Relaxed structures: Gd3Si5 on BeTe(110)

The contact is strained to fit the semiconductor's face, in one or more orientations, and the learned potential PET-MAD chose the terminations. DFT then relaxed each cell, with the semiconductor's middle held.

A periodic cell with two interfaces (Be50Gd24Si32Te56), relaxed in r2SCAN:
162
Lattice="8.0047 0 0 0 11.3204 0 -2.0103 -0.2234 40.1629" pbc="T T T"
Be 2.001 2.83 0
Be 6.003 2.83 0
Te 0 4.245 0
Te 4.002 4.245 0
Be 2.001 8.49 0
Be 6.003 8.49 0
Te 0 9.905 0
Te 4.002 9.905 0
Be 0 0 2.001
Be 4.002 0 2.001
Te 2.001 1.415 2.001
Te 6.003 1.415 2.001
Be 0 5.66 2.001
Be 4.002 5.66 2.001
Te 2.001 7.075 2.001
Te 6.003 7.075 2.001
Be 2.001 2.83 4.002
Be 6.003 2.83 4.002
Te 0 4.245 4.002
Te 4.002 4.245 4.002
Be 2.001 8.49 4.002
Be 6.003 8.49 4.002
Te 0 9.905 4.002
Te 4.002 9.905 4.002
Be 0 0 6.003
Be 4.002 0 6.003
Te 2.001 1.415 6.003
Te 6.003 1.415 6.003
Be 0 5.66 6.003
Be 4.002 5.66 6.003
Te 2.001 7.075 6.003
Te 6.003 7.075 6.003
Be 6.002 8.59 7.863
Be 2 2.811 8.008
Be 6.002 2.786 8.024
Te -0.008 4.229 7.984
Te 4.008 4.229 7.984
Be 2 8.504 7.959
Te 0.01 9.925 8.035
Te 3.989 9.925 8.035
Be 0.037 5.715 9.893
Be 3.96 5.715 9.893
Te 6.001 7.177 9.928
Te 6.001 1.329 10.027
Te 1.998 1.358 10.01
Te 1.999 7.145 9.954
Be 0.002 11.253 10.142
Be 3.994 11.253 10.142
Be 1.997 2.772 11.922
Be 5.999 2.836 11.888
Te 0 4.263 11.875
Te 3.994 4.262 11.874
Be 5.999 5.624 11.879
Be 1.998 8.494 12.022
Be 6 8.679 11.967
Te 0.028 9.984 12.256
Te 3.967 9.984 12.256
Te 5.998 6.999 13.749
Te 1.996 6.793 13.793
Te 1.996 2.225 14.251
Te 5.998 2.28 14.29
Gd 0.032 4.463 15.422
Gd 3.958 4.462 15.424
Gd -0.01 0.406 15.725
Gd 4.001 0.404 15.723
Gd 0.034 7.965 15.853
Gd 3.957 7.964 15.854
Si 5.998 9.878 16.738
Si 1.995 9.895 16.776
Si 1.994 6.056 16.936
Si 5.998 6.073 16.859
Si 1.994 3.849 17.656
Si 5.998 3.938 17.736
Si 1.995 0.642 17.892
Si 5.998 0.611 17.898
Si 1.994 7.997 18.146
Si 5.998 7.993 18.109
Gd -0.011 9.911 19.061
Gd 4.001 9.911 19.061
Gd -0.01 2.303 19.159
Gd 4.001 2.303 19.157
Gd -0.014 6.118 19.184
Gd 4.004 6.119 19.186
Si 1.996 4.226 20.104
Si 5.997 4.225 20.132
Si 1.995 0.212 20.346
Si 5.998 0.216 20.345
Si 1.996 8.338 20.521
Si 5.997 8.295 20.488
Si 1.997 2.293 21.374
Si 5.995 2.287 21.38
Si 1.994 6.162 21.408
Si 5.998 6.153 21.417
Gd -0.006 4.226 22.57
Gd 3.996 4.227 22.567
Gd -0.008 0.464 22.659
Gd 3.997 0.458 22.657
Gd -0.009 8.009 22.686
Gd 3.999 8.011 22.684
Si 1.998 2.309 23.736
Si 5.992 2.304 23.742
Si 1.995 9.912 23.748
Si 2.002 6.168 23.751
Si 5.991 6.163 23.756
Si 5.997 9.914 23.758
Si 2.006 4.22 24.979
Si 5.989 4.217 24.981
Si 2.009 0.506 25.195
Si 5.985 0.505 25.206
Si 1.993 8.011 25.172
Si 6.001 8.011 25.176
Gd -0.005 6.011 26.118
Gd -0.006 9.938 26.059
Gd 3.997 9.888 26.071
Gd 3.996 6.035 26.174
Gd -0.005 2.489 26.278
Gd 3.997 2.494 26.298
Te 1.987 4.361 28.052
Te 6.006 4.361 28.051
Te 2.01 9.623 28.383
Te 5.982 9.62 28.384
Be -0.006 8.571 28.887
Te -0.007 1.308 29.994
Te 3.995 1.272 29.959
Te 3.995 6.861 30.123
Be 1.974 -0.069 30.246
Be 6.017 -0.07 30.245
Be 2.084 5.428 30.283
Be 5.907 5.429 30.283
Te -0.007 6.748 30.314
Be -0.008 2.577 32.095
Be 3.994 2.559 32.083
Be 3.994 8.26 32.124
Te 1.999 3.972 32.193
Te 5.99 3.972 32.193
Be -0.008 8.337 32.226
Te 2.004 9.718 32.178
Te 5.984 9.718 32.178
Te -0.009 1.192 34.159
Te 3.993 1.192 34.159
Be 1.992 5.437 34.159
Be 5.994 5.437 34.159
Te -0.009 6.852 34.159
Te 3.993 6.852 34.159
Be 1.992 11.097 34.159
Be 5.994 11.097 34.159
Be -0.009 2.607 36.16
Be 3.993 2.607 36.16
Te 1.992 4.022 36.16
Te 5.994 4.022 36.16
Be -0.009 8.267 36.16
Be 3.993 8.267 36.16
Te 1.992 9.682 36.16
Te 5.994 9.682 36.16
Te -0.009 1.192 38.162
Te 3.993 1.192 38.162
Be 1.992 5.437 38.162
Be 5.994 5.437 38.162
Te -0.009 6.852 38.162
Te 3.993 6.852 38.162
Be 1.992 11.097 38.162
Be 5.994 11.097 38.162
